Relaxed structures from a DFT study of interstitial H near the interface of orthorhombic Hf0.5Zr0.5O2(100) on amorphous SiO2

They can include metastable forms and reference structures, such as a clean host or a free molecule. Learned potentials proposed many of the starting structures, and made any amorphous part.

A periodic cell (HHf50O348Si74Zr50, net moment 1 μB), relaxed in HSE06:
523
Lattice="11.3553 11.343 0 -11.2586 11.343 0 0 0 25.8547" pbc="T T T"
O -1.611 7.981 0.026
O -1.565 19.322 0.017
O -0.096 10.247 0.06
O -0.058 21.596 0.055
O 2.891 6.001 0.153
O -6.352 7.646 0.243
O 4.964 7.651 0.244
O -4.506 12.404 0.176
O 6.795 12.41 0.188
O 2.932 17.338 0.167
O 0.36 6.785 0.318
O -4.036 8.843 0.258
O 7.277 8.852 0.267
O -1.937 13.231 0.295
O 9.365 13.232 0.29
O 0.398 18.121 0.321
O -8.857 10.918 0.375
O 2.459 10.924 0.382
O -6.347 15.482 0.403
O 4.953 15.478 0.413
Zr -2.185 4.125 0.96
Hf 1.106 4.98 0.97
Zr -8.847 13.171 0.968
Zr 2.464 13.174 0.96
Zr -2.14 15.465 0.962
Hf 1.146 16.314 0.961
Hf -7.748 9.294 1.065
Hf 3.565 9.298 1.07
Zr -0.009 8.588 1.214
Zr 0.038 19.933 1.205
Zr 4.651 5.84 1.302
Zr -4.47 10.687 1.285
Zr 6.838 10.693 1.294
Zr 4.698 17.182 1.307
Hf -3.077 7.395 1.407
Hf -0.792 11.941 1.444
Hf 10.511 11.945 1.445
Hf -5.343 14.126 1.363
Hf 5.964 14.127 1.373
Hf -3.028 18.739 1.407
O -2.513 10.746 1.754
O 8.794 10.751 1.759
O -7.012 12.961 1.785
O 4.292 12.96 1.791
O -0.392 3.715 1.851
O -4.715 6.205 1.877
O 1.865 8.461 1.891
O -0.346 15.055 1.852
O -4.665 17.551 1.875
O 1.908 19.8 1.891
O 2.016 3.403 2.448
O -5.986 10.089 2.407
O 5.321 10.09 2.414
O -3.572 14.671 2.434
O 2.065 14.748 2.447
O 7.739 14.671 2.438
O 0.93 1.09 2.463
O 0.982 12.433 2.462
O -2.419 5.612 2.591
O 3.19 5.587 2.645
O -1.402 7.93 2.568
O -2.371 16.955 2.594
O -1.351 19.273 2.565
O -7.154 7.92 2.668
O 4.157 7.918 2.668
O -0.277 10.23 2.698
O -4.781 12.365 2.746
O 3.252 16.929 2.661
O -0.228 21.573 2.696
O 6.523 12.369 2.756
O 0.703 6.159 2.934
O 0.755 17.495 2.937
O -3.819 8.696 2.96
O 7.491 8.697 2.964
O -8.291 10.748 3.023
O 3.017 10.747 3.032
O -5.968 15.402 2.994
O 5.343 15.394 3.005
O -1.512 1.633 3.108
O -1.463 12.973 3.107
Zr 0.257 2.85 3.623
Zr 2.424 7.331 3.621
Zr -6.664 11.854 3.615
Zr 4.64 11.854 3.623
Zr 0.305 14.192 3.622
Zr 2.469 18.669 3.621
Zr -4.246 5.118 3.658
Zr -2.04 9.696 3.729
Zr 9.27 9.696 3.73
Zr -4.2 16.465 3.655
Hf 3.429 4.084 4.014
Hf -1.001 6.304 4.022
Hf -5.654 8.593 3.967
Hf 5.654 8.595 3.968
Hf -10.046 10.882 3.986
Hf 1.259 10.884 3.988
Hf -3.307 13.159 4.022
Hf 8.002 13.159 4.028
Hf 3.479 15.423 4.022
Hf -0.951 17.645 4.022
O -0.955 4.251 4.525
O -5.466 6.54 4.477
O 5.839 6.543 4.475
O 1.263 8.801 4.507
O -3.193 11.109 4.534
O 8.114 11.109 4.534
O -7.745 13.341 4.452
O 3.565 13.339 4.47
O -0.906 15.593 4.527
O 1.313 20.142 4.508
O 0.519 1.284 5.029
O -6.235 10.347 5.027
O 5.075 10.349 5.031
O 0.564 12.628 5.027
O 2.761 5.822 5.112
O -1.73 8.098 5.058
O -3.955 14.909 5.056
O 7.354 14.906 5.061
O 2.807 17.16 5.119
O -1.678 19.441 5.058
O 1.687 3.556 5.226
O -2.826 5.829 5.224
O 1.734 14.895 5.235
O -2.779 17.174 5.224
O -7.346 8.077 5.271
O 3.958 8.085 5.269
O -0.583 10.38 5.277
O -5.05 12.641 5.334
O 6.255 12.639 5.35
O -0.531 21.723 5.279
O 0.195 6.545 5.711
O -4.328 8.831 5.665
O 6.98 8.833 5.666
O -8.819 11.095 5.707
O 2.488 11.101 5.711
O -6.564 15.616 5.702
O 4.746 15.613 5.71
O 0.243 17.884 5.714
O -2.078 13.379 5.752
O 9.235 13.376 5.754
Zr -2.189 4.086 6.302
Zr 4.578 6.348 6.284
Zr 0.08 8.635 6.272
Zr -4.451 10.895 6.287
Zr 6.867 10.892 6.292
Zr -8.94 13.149 6.277
Zr 2.358 13.145 6.288
Zr -2.152 15.431 6.3
Zr 4.628 17.686 6.285
Zr 0.13 19.978 6.274
Hf -3.181 7.433 6.591
Hf -7.654 9.68 6.611
Hf 3.657 9.688 6.614
Hf -0.895 11.981 6.61
Hf 10.427 11.984 6.615
Hf -3.131 18.78 6.594
Hf 1.366 5.143 6.654
Hf -5.399 14.229 6.657
Hf 5.913 14.228 6.665
Hf 1.411 16.482 6.655
O -4.877 6.254 7.114
O 1.923 8.592 7.136
O -7.111 13.089 7.149
O -4.831 17.608 7.11
O 1.973 19.905 7.133
O -0.36 4 7.171
O -2.633 10.854 7.184
O 8.691 10.853 7.18
O 4.184 13.112 7.194
O -0.318 15.344 7.177
O 0.842 1.147 7.592
O -1.413 7.971 7.641
O -5.894 10.232 7.646
O 0.87 12.486 7.587
O -1.359 19.313 7.642
O 3.142 5.687 7.683
O 5.41 10.254 7.65
O -3.632 14.79 7.713
O 7.682 14.79 7.719
O 3.191 17.008 7.682
O -2.528 5.703 7.842
O -0.275 10.23 7.828
O -2.491 17.048 7.844
O -0.205 21.578 7.841
O 1.986 3.423 7.921
O -7.04 7.986 7.878
O 4.273 8.003 7.869
O 2.028 14.746 7.937
O -4.742 12.518 7.98
O 6.575 12.52 7.988
O 0.759 6.295 8.331
O -3.78 8.585 8.325
O 7.53 8.599 8.319
O 0.804 17.632 8.338
O -1.521 1.774 8.419
O -8.235 10.82 8.356
O 3.074 10.844 8.368
O -1.491 13.113 8.422
O -6.014 15.342 8.395
O 5.3 15.324 8.414
Zr -4.352 5.226 8.908
Zr 2.503 7.452 8.877
Zr -2.077 9.752 8.884
Zr 9.235 9.755 8.887
Zr -4.329 16.578 8.909
Zr 2.541 18.781 8.873
Zr 0.197 2.892 8.954
Zr -6.531 11.992 8.951
Zr 4.798 11.995 8.961
Zr 0.216 14.239 8.951
Hf 1.224 10.835 9.143
Hf -1.088 6.434 9.18
Hf -10.068 10.864 9.161
Hf -1.054 17.767 9.181
Hf 3.424 4.051 9.337
Hf -5.592 8.712 9.277
Hf 5.711 8.728 9.285
Hf -3.337 13.282 9.349
Hf 3.474 15.38 9.333
Hf 7.996 13.279 9.352
O -5.587 6.622 9.683
O 5.71 6.641 9.682
O 1.21 8.785 9.656
O 1.304 20.153 9.68
O -0.976 4.373 9.827
O -7.72 13.345 9.848
O -0.946 15.714 9.835
O -3.007 11.287 9.988
O 8.314 11.291 9.967
O 3.593 13.323 9.995
O 0.664 1.248 10.104
O 0.7 12.573 10.089
O -1.702 8.174 10.231
O 5.187 10.492 10.241
O 2.791 17.169 10.239
O -1.648 19.514 10.23
O 2.727 5.865 10.256
O -6.149 10.462 10.252
O -2.88 5.985 10.398
O -0.591 10.4 10.365
O -3.971 15.057 10.392
O 7.37 15.063 10.41
O -2.846 17.328 10.406
O -0.516 21.742 10.377
O 3.895 8.239 10.543
O 1.622 3.579 10.632
O -7.408 8.187 10.551
O -5.069 12.796 10.637
O 6.264 12.815 10.64
O 1.656 14.894 10.619
O -4.287 8.973 10.949
O 7.036 8.983 10.94
O 0.012 6.576 11.013
O -6.601 15.706 11.033
O 4.725 15.651 11.036
O 0.077 17.924 10.996
O -2.123 2.23 11.138
O 2.268 10.861 11.117
O -2.103 13.572 11.135
O -8.903 10.905 11.155
Zr 4.446 6.448 11.44
Zr 0.128 8.687 11.446
Zr 4.525 17.72 11.43
Zr 0.169 20.02 11.442
Zr -2.243 4.291 11.49
Zr 2.223 12.906 11.506
Zr -9.027 12.958 11.541
Zr -2.253 15.627 11.502
Zr -4.587 10.977 11.676
Zr 6.757 10.984 11.685
Hf -1.304 11.769 11.666
Hf 10.069 11.785 11.677
Hf -3.067 7.569 11.827
Hf 1.273 16.612 11.832
Hf -3.035 18.916 11.834
Hf 1.242 5.291 11.853
O -4.909 6.376 12.149
O 6.373 6.429 12.147
Hf -5.457 14.395 12.082
Hf 5.971 14.401 12.108
Hf -7.914 9.444 12.239
O 1.816 8.269 12.292
Hf 3.347 9.533 12.327
O 1.865 19.613 12.297
O -0.424 4.004 12.522
O -0.407 15.352 12.505
O 0.289 1.496 12.635
O -2.892 11.177 12.61
O 8.474 11.16 12.588
O 0.307 12.843 12.582
O 3.013 5.841 12.844
O 3.047 17.173 12.804
O -1.42 8.203 12.88
O -0.376 10.356 12.946
O -1.376 19.54 12.878
O -2.517 5.82 12.986
O 3.511 12.345 12.963
O -2.508 17.154 12.997
O -0.289 21.679 12.952
O -6.171 10.39 13.133
O 5.17 10.419 13.082
O -5.284 12.617 13.14
O 6.131 12.633 13.142
O -6.68 7.736 13.164
O 4.608 7.788 13.176
O -3.867 15.172 13.215
O 7.518 15.165 13.229
O 1.901 3.285 13.33
O 1.932 14.631 13.259
Si 0.287 2.885 13.432
O -7.99 12.179 13.412
Si 0.317 14.227 13.393
O -4.019 8.296 13.522
O 7.288 8.317 13.529
Si -5.19 7.239 13.56
Si 6.096 7.281 13.565
O -6.743 14.764 13.631
O 4.574 14.778 13.555
O 0.802 5.874 13.774
Si 4.836 11.872 13.779
O 0.847 17.211 13.752
H -8.557 11.49 13.876
Si -6.428 11.804 13.922
Si -0.99 9.298 14.022
Si -0.938 20.631 14.018
Si -3.479 5.168 14.141
Si -3.494 16.507 14.139
O -8.647 9.903 14.155
O 2.695 9.89 14.189
Si 2.273 6.153 14.329
Si 2.323 17.483 14.293
Si 3.16 3.536 14.445
Si 3.207 14.867 14.367
O -4.808 6.03 14.608
O -4.806 17.398 14.602
O 0.292 8.755 14.821
O -0.23 14.028 14.848
O 0.335 20.061 14.82
O -0.283 2.691 14.883
O -2.126 9.604 15.131
O 9.2 9.608 15.137
O 2.941 16.252 15.148
O 2.88 4.927 15.203
O 2.518 7.474 15.201
Si 1.859 8.96 15.191
O 2.589 18.811 15.151
Si 1.901 20.28 15.16
O 4.797 12.029 15.405
O -2.603 5.001 15.484
O -6.427 12.017 15.536
O 2.904 13.715 15.466
O -2.626 16.345 15.494
O -8.357 13.732 15.569
O -10.899 11.649 15.992
O 0.388 11.648 15.98
Si -0.262 1.775 16.211
Si -0.198 13.13 16.187
Si 4.136 13.184 16.363
O -1.802 7.366 16.463
Si -7.115 13.208 16.451
O 5.093 14.498 16.535
O -1.753 18.698 16.451
Si -2.114 8.952 16.63
O 9.545 12.916 16.616
O -1.748 12.96 16.602
O -6.162 14.519 16.605
Si -2.038 20.288 16.631
Si -1.908 5.78 16.734
O 1.759 9.575 16.709
Si -1.878 17.112 16.722
O 1.838 20.901 16.673
O -0.48 16.349 17.025
O -0.515 5.028 17.078
Si 0.606 21.837 17.148
Si 0.517 10.513 17.153
O 0.522 2.639 17.326
O 0.606 14 17.286
O 7.527 14.414 17.325
O -3.538 9.152 17.431
O 7.807 9.152 17.445
O -0.883 9.698 17.391
O -3.74 14.419 17.408
O -0.792 21.022 17.387
Si -5.193 14.941 17.826
Si 6.067 14.92 17.753
O 3.701 12.747 17.868
O -7.558 12.764 17.945
Si -2.523 13.512 17.899
Si 8.73 13.516 17.871
Si -0.239 3.818 18.135
O -2.706 5.575 18.106
Si -0.159 15.171 18.103
O -2.618 16.92 18.131
O -5.147 16.518 18.207
O 6.118 16.494 18.153
O -10.414 11.309 18.507
O 0.786 11.366 18.508
O -1.593 3.107 18.708
O -3.092 12.255 18.715
O 8.115 12.295 18.711
O -1.478 14.437 18.729
Si -4.244 8.915 18.901
Si 7.109 8.919 18.917
Si -3.998 5.807 19.005
O 5.586 14.083 19.045
O -5.676 14.108 19.12
Si -3.896 17.166 19.05
O -5.854 9.07 19.203
O 5.495 9.05 19.199
O -4.025 7.377 19.292
O 7.36 7.393 19.338
Si 4.277 13.188 19.338
O 0.737 15.711 19.303
O 0.651 4.316 19.358
Si -6.979 13.203 19.41
O 1.295 6.875 19.689
O 1.346 18.26 19.7
O -3.519 9.942 19.915
O 7.82 9.965 19.922
O 0.624 9.36 20.008
Si 0.321 10.926 19.993
Si -2.793 11.373 20.027
Si 8.516 11.414 19.998
Si 0.383 22.295 19.982
O 10.092 11.273 20.074
O 4.722 11.87 20.131
O 0.6 20.719 20.096
O -1.232 11.161 20.22
O -6.521 11.884 20.19
O -3.86 5.06 20.422
Si 1.16 5.421 20.387
O -8.223 8.742 20.442
O 3.119 8.676 20.424
O 3.326 14.001 20.386
Si 1.227 16.79 20.366
O -7.941 14.003 20.45
O -3.772 16.409 20.465
Si 1.575 8.213 20.559
Si -6.617 8.798 20.631
Si 4.72 8.78 20.621
Si 1.6 19.586 20.594
O 2.624 5.082 20.942
O 2.692 16.439 20.912
O 1.072 11.742 21.147
O -10.25 11.779 21.147
O 5.126 15.67 21.239
O -3.298 12.21 21.285
O 8.072 12.218 21.3
O -6.178 15.736 21.261
O -6.117 7.444 21.368
O 5.244 7.446 21.374
Si 3.606 15.236 21.433
Si 3.575 3.916 21.474
O 0.184 5.529 21.676
O -6.235 9.93 21.729
O 5.072 9.94 21.698
Si 4.735 11.506 21.713
Si 6.63 15.949 21.704
Si -4.665 15.962 21.732
O 0.25 16.865 21.66
Si -6.56 11.498 21.764
O 1.05 7.954 22.074
O 1.113 19.283 22.111
O -4.047 14.586 22.281
O 7.291 14.597 22.265
O -7.992 11.751 22.402
O 3.324 11.759 22.398
Si 7.299 13.003 22.44
O 5.805 12.405 22.52
Si -4.019 12.992 22.46
Si -9.563 11.991 22.579
Si 1.749 11.971 22.58
O -5.504 12.38 22.608
O -4.803 5.763 22.836
Si 0.458 6.638 22.832
Si 0.509 17.957 22.838
Si -5.835 7.013 22.906
Si 5.499 7.022 22.918
O -4.727 17.114 22.872
O 3.381 15.001 23.024
O 3.364 3.678 23.065
O 1.397 2.126 23.167
O 1.428 13.444 23.167
O 4.117 6.684 23.665
O -0.893 6.775 23.699
O -10.086 10.918 23.685
O 1.24 10.897 23.691
O 4.151 18.01 23.67
O -0.849 18.095 23.693
O 1.636 6.246 23.846
O -5.127 8.206 23.764
O 6.195 8.225 23.77
O -3.149 12.741 23.804
O 8.126 12.74 23.808
O 1.675 17.554 23.863
Si 2.534 14.179 24.14
Si 2.499 2.845 24.157
Si 2.85 6.95 24.67
Si 2.886 18.278 24.677
O -7.959 13.073 24.987
O 3.348 13.079 24.978
O 2.694 8.475 25.173
O 2.728 19.805 25.173
Si -1.101 6.444 25.287
Si -5.419 8.671 25.265
Si 5.896 8.681 25.272
Si -10.167 11.092 25.273
Si 1.149 11.085 25.277
Si -3.315 13.244 25.303
Si 7.982 13.249 25.306
Si -1.059 17.781 25.286
O 1.865 3.573 25.514
O -0.612 4.804 25.547
O 1.906 14.913 25.499
O -0.571 16.139 25.545
O -6.088 10.095 25.646
O 5.225 10.104 25.655
O -3.806 14.744 25.657
O 7.497 14.75 25.663
O 0.59 1.212 25.797
O -2.651 5.896 25.834
O 0.642 12.55 25.794
O -2.607 17.237 25.837
